Relaxed structures: In0.875Al0.125As0.5625P0.4375/In0.4375Al0.375Ga0.1875As on In0.75Al0.25As(001)

Each layer is strained to the substrate's lattice, and an alloy is one quasirandom cell.

Bulk In0.875Al0.125As0.5625P0.4375, strained in its (001) plane (2 Al, 9 As, 14 In and 7 P atoms), relaxed in r2SCAN+rVV10:
32
Lattice="8.4584 0 0 0 8.4584 0 0 0 11.7934" pbc="T T T"
In 4.255 4.243 0.715
In 0.018 8.398 0.735
Al 4.227 8.438 0.678
In 8.434 4.294 0.763
As 6.233 8.445 2.1
P 6.33 4.246 2.184
As 2.239 8.342 2.186
As 2.133 4.34 2.273
In 6.325 2.137 3.598
In 6.281 6.325 3.648
In 2.132 2.093 3.652
Al 2.186 6.358 3.698
As 0.083 6.348 5.05
As 8.435 2.115 5.143
P 4.146 6.338 5.079
As 4.251 2.122 5.175
In 4.253 4.3 6.625
In 4.258 8.39 6.607
In 8.418 8.434 6.647
In 8.427 4.256 6.667
P 6.314 4.255 8.139
As 2.124 8.443 8.125
P 6.324 8.432 8.107
As 2.137 4.245 8.16
In 6.275 2.095 9.564
In 6.32 6.362 9.608
In 2.183 2.1 9.654
In 2.136 6.358 9.695
P 8.435 6.338 11.045
As 8.444 2.124 11.073
P 4.252 6.439 11.137
P 4.244 2.016 11.163

Bulk In0.4375Al0.375Ga0.1875As, strained in its (001) plane (6 Al, 16 As, 3 Ga and 7 In atoms), relaxed in r2SCAN+rVV10:
32
Lattice="8.4584 0 0 0 8.4584 0 0 0 11.3913" pbc="T T T"
Al 4.247 4.272 0.739
Al 8.439 4.276 0.729
Al 4.247 8.41 0.747
In 8.434 8.403 0.739
As 2.114 4.337 2.018
As 6.342 4.244 2.111
As 2.219 8.356 2.131
As 6.231 8.453 2.223
In 2.148 2.151 3.513
Al 6.31 2.151 3.521
Ga 2.15 6.31 3.491
Al 6.315 6.316 3.498
As 0.004 6.343 4.756
As 8.36 2.113 4.896
As 4.233 6.234 4.869
As 4.329 2.222 5.011
Al 4.242 4.283 6.38
In 8.445 4.283 6.378
In 4.243 8.404 6.382
In 8.446 8.401 6.38
As 2.221 4.326 7.805
As 6.235 4.341 7.828
As 2.115 8.362 7.919
As 6.344 8.355 7.943
In 2.15 2.148 9.307
In 6.306 2.152 9.312
Ga 2.15 6.309 9.299
Ga 6.312 6.311 9.304
As 8.448 6.232 10.607
As 4.244 6.339 10.719
As 0.001 2.219 10.796
As 4.225 2.112 10.91

A superlattice of the two layers (15 Al, 39 As, 4 Ga, 29 In and 9 P atoms), relaxed in r2SCAN:
96
Lattice="8.4584 0 0 0 8.4584 0 0 0 34.7885" pbc="T T T"
In 0.02 8.414 0.645
Al 4.227 8.423 0.644
In 4.259 4.263 0.702
In 8.433 4.283 0.68
As 2.226 8.347 2.136
As 6.248 8.428 2.053
As 2.115 4.338 2.231
P 6.35 4.257 2.151
In 2.13 2.094 3.622
In 6.332 2.134 3.556
In 6.298 6.325 3.629
Al 2.179 6.358 3.661
As 0.091 6.35 5.04
P 4.145 6.338 5.047
As 4.255 2.121 5.144
As 8.435 2.112 5.122
In 4.251 4.299 6.607
In 4.256 8.39 6.59
In 8.419 8.437 6.637
In 8.43 4.253 6.656
P 6.315 4.256 8.133
As 2.124 8.443 8.122
P 6.323 8.431 8.1
As 2.139 4.245 8.161
In 6.281 2.094 9.568
In 6.325 6.363 9.614
In 2.181 2.098 9.66
In 2.134 6.361 9.705
As 8.445 2.122 11.097
P 8.434 6.34 11.073
P 4.256 6.446 11.148
P 4.247 2.009 11.168
In 4.259 4.24 12.509
Al 4.23 8.44 12.495
In 8.433 4.293 12.592
In 0.015 8.399 12.57
As 6.226 8.455 13.944
P 6.312 4.237 14.005
As 2.246 8.342 14.018
As 2.155 4.341 14.083
In 2.157 2.102 15.479
In 6.297 2.147 15.462
Al 2.213 6.347 15.527
In 6.255 6.315 15.472
As 0.079 6.268 16.837
As 8.452 2.196 16.964
P 4.153 6.342 16.98
As 4.229 2.112 17.093
Al 4.223 4.302 18.306
Al 8.454 4.271 18.297
Al 4.231 8.383 18.321
In 8.438 8.421 18.365
As 2.111 4.321 19.62
As 6.337 4.251 19.671
As 2.228 8.366 19.745
As 6.212 8.445 19.811
In 2.154 2.152 21.135
Al 6.299 2.154 21.103
Ga 2.149 6.307 21.091
Al 6.314 6.31 21.091
As 0 6.34 22.361
As 8.348 2.11 22.495
As 4.235 6.23 22.477
As 4.338 2.222 22.626
Al 4.245 4.282 23.996
In 8.44 4.278 23.988
In 4.246 8.4 24.002
In 8.44 8.4 23.993
As 2.22 4.322 25.42
As 6.234 4.341 25.449
As 2.111 8.363 25.544
As 6.346 8.355 25.575
In 2.15 2.154 26.941
In 6.307 2.158 26.948
Ga 2.149 6.301 26.926
Ga 6.312 6.305 26.938
As 8.447 6.215 28.247
As 0.002 2.239 28.441
As 4.244 6.334 28.357
As 4.226 2.117 28.552
In 8.436 8.402 29.739
Al 4.249 4.273 29.789
Al 8.437 4.281 29.804
Al 4.248 8.409 29.779
As 2.13 4.346 31.093
As 2.204 8.352 31.143
As 6.325 4.245 31.2
As 6.251 8.451 31.236
In 2.144 2.13 32.549
Al 6.311 2.114 32.583
Ga 2.155 6.34 32.557
Al 6.313 6.35 32.565
As 0.005 6.34 33.829
As 8.372 2.127 33.953
As 4.235 6.418 33.956
As 4.313 2.036 34.058
